Relaxed structures: In0.3125Ga0.6875As/In0.9375Al0.0625As0.375P0.625 on In0.75Al0.25As(001)

Each layer is strained to the substrate's lattice, and an alloy is one quasirandom cell.

Bulk In0.3125Ga0.6875As, strained in its (001) plane (16 As, 11 Ga and 5 In atoms), relaxed in r2SCAN+rVV10:
32
Lattice="8.4584 0 0 0 8.4584 0 0 0 11.1975" pbc="T T T"
In 0.004 4.266 0.699
Ga 4.232 4.268 0.7
In 0.005 8.419 0.699
In 4.226 8.425 0.699
As 6.251 4.34 2.124
As 2.209 4.229 2.181
As 6.345 8.352 2.211
As 2.117 0.005 2.267
Ga 2.135 2.132 3.588
In 6.329 2.136 3.575
Ga 2.134 6.33 3.569
Ga 6.325 6.327 3.569
As 4.242 6.343 4.927
As 8.445 6.326 4.899
As 0.093 2.125 5.002
As 4.139 2.115 5.03
Ga 0.002 4.258 6.294
Ga 4.226 4.26 6.298
Ga 0.002 8.424 6.298
Ga 4.226 8.426 6.303
As 6.342 4.226 7.644
As 2.114 4.33 7.595
As 2.126 8.355 7.623
As 6.327 0.003 7.671
In 2.133 2.13 9.033
Ga 6.325 2.134 9.033
Ga 2.13 6.324 9.012
Ga 6.326 6.325 9.012
As 0.011 6.341 10.301
As 8.359 2.113 10.415
As 4.215 6.252 10.389
As 4.325 2.212 10.502

Bulk In0.9375Al0.0625As0.375P0.625, strained in its (001) plane (1 Al, 6 As, 15 In and 10 P atoms), relaxed in r2SCAN+rVV10:
32
Lattice="8.4584 0 0 0 8.4584 0 0 0 11.7492" pbc="T T T"
In 4.254 0.021 0.631
In 8.443 0.025 0.706
In 4.297 4.209 0.678
In 8.396 4.205 0.753
As 2.137 0.008 2.199
As 2.134 4.221 2.195
P 6.327 4.229 2.227
As 6.327 8.457 2.231
In 2.119 2.117 3.75
In 6.338 2.161 3.71
In 6.338 6.295 3.717
In 2.119 6.341 3.759
P 4.243 2.129 5.164
P 8.443 2.129 5.166
P 4.254 6.33 5.196
P 8.432 6.33 5.198
In 4.294 0.018 6.594
In 8.386 0.019 6.616
In 4.25 4.211 6.639
In 8.433 4.21 6.66
P 6.326 0.106 8.148
P 6.327 4.126 8.145
P 2.125 4.227 8.051
As 2.123 8.457 8.055
Al 6.294 2.12 9.484
In 2.159 2.16 9.534
In 2.161 6.294 9.531
In 6.303 6.343 9.484
P 4.348 2.13 10.899
As 8.342 2.131 10.891
P 4.247 6.329 10.99
As 8.447 6.329 10.985

A superlattice of the two layers (1 Al, 33 As, 15 Ga, 32 In and 15 P atoms), relaxed in r2SCAN:
96
Lattice="8.4584 0 0 0 8.4584 0 0 0 34.4267" pbc="T T T"
In 0.035 4.252 0.739
In 0.029 8.435 0.713
In 4.204 8.439 0.742
Ga 4.198 4.256 0.762
As 6.256 4.324 2.13
As 6.354 8.365 2.206
As 2.11 0.003 2.313
As 2.203 4.231 2.251
Ga 2.132 2.128 3.624
In 6.333 2.134 3.589
Ga 2.13 6.334 3.61
Ga 6.329 6.327 3.558
As 4.253 6.346 4.932
As 8.435 6.331 4.912
As 0.088 2.123 5.021
As 4.145 2.113 5.043
Ga 4.231 4.262 6.3
Ga 8.456 4.261 6.297
Ga 4.231 8.425 6.307
Ga 8.455 8.424 6.306
As 6.343 4.228 7.642
As 2.115 4.33 7.587
As 2.127 8.355 7.616
As 6.327 0.003 7.67
In 2.131 2.129 9.021
Ga 6.324 2.134 9.02
Ga 2.13 6.325 8.997
Ga 6.328 6.328 8.999
As 0.011 6.345 10.28
As 8.356 2.111 10.399
As 4.217 6.256 10.363
As 4.327 2.21 10.48
In 0.001 4.269 11.865
Ga 4.238 4.273 11.858
In 0.006 8.416 11.877
In 4.228 8.423 11.869
As 2.216 4.231 13.317
As 6.247 4.344 13.286
As 2.122 0.005 13.43
As 6.342 8.346 13.384
Ga 2.145 2.148 14.726
In 6.324 2.14 14.729
Ga 2.141 6.315 14.711
Ga 6.321 6.321 14.744
As 0.008 6.305 16.024
As 0.106 2.148 16.111
As 4.223 6.33 16.082
As 4.13 2.127 16.169
In 0.032 8.43 17.577
In 4.199 8.431 17.647
In 4.236 4.256 17.688
In 8.453 4.255 17.664
P 6.353 4.236 19.114
As 6.365 8.451 19.112
As 2.106 4.264 19.209
As 2.094 8.422 19.192
In 6.355 2.161 20.598
In 6.355 6.296 20.622
In 2.102 2.111 20.683
In 2.101 6.346 20.782
P 4.255 2.128 22.056
P 8.43 2.13 22.092
P 4.282 6.331 22.123
P 8.402 6.329 22.161
In 4.305 0.027 23.502
In 8.375 0.028 23.543
In 4.261 4.202 23.549
In 8.424 4.201 23.591
P 2.128 4.224 24.957
As 2.127 8.457 24.953
P 6.322 0.109 25.062
P 6.325 4.123 25.066
Al 6.293 2.115 26.383
In 2.155 2.155 26.434
In 2.157 6.297 26.432
In 6.308 6.348 26.389
P 4.352 2.126 27.775
As 8.334 2.115 27.785
P 4.25 6.332 27.878
As 8.445 6.343 27.897
In 4.264 0.028 29.253
In 4.313 4.2 29.288
In 8.432 0.035 29.384
In 8.378 4.195 29.376
As 2.165 0.036 30.823
As 2.14 4.19 30.758
As 6.297 0.008 30.9
P 6.318 4.22 30.86
In 2.15 6.312 32.279
In 2.154 2.146 32.377
In 6.305 2.177 32.378
In 6.306 6.28 32.355
P 0.029 6.333 33.693
P 0.004 2.125 33.755
P 4.194 6.23 33.819
P 4.225 2.234 33.883
